Relaxed structures from a DFT study of the Σ13 (001) twist grain boundary in fcc Al

They can include metastable forms and reference structures, such as a clean host or a free molecule. Learned potentials proposed many of the starting structures, and made any amorphous part.

The cleaved cell (Al8), relaxed in r2SCAN with forces of up to 0.15 eV/Å left:
8
Lattice="2.3502 1.5668 0 -1.5668 2.3502 0 0 0 28.9786" pbc="T T F"
Al 0.399 1.966 7.565
Al 0.007 0.007 9.571
Al 0.399 1.966 11.544
Al 0.007 0.007 13.494
Al 0.399 1.966 15.485
Al 0.007 0.007 17.435
Al 0.399 1.966 19.407
Al 0.007 0.007 21.413
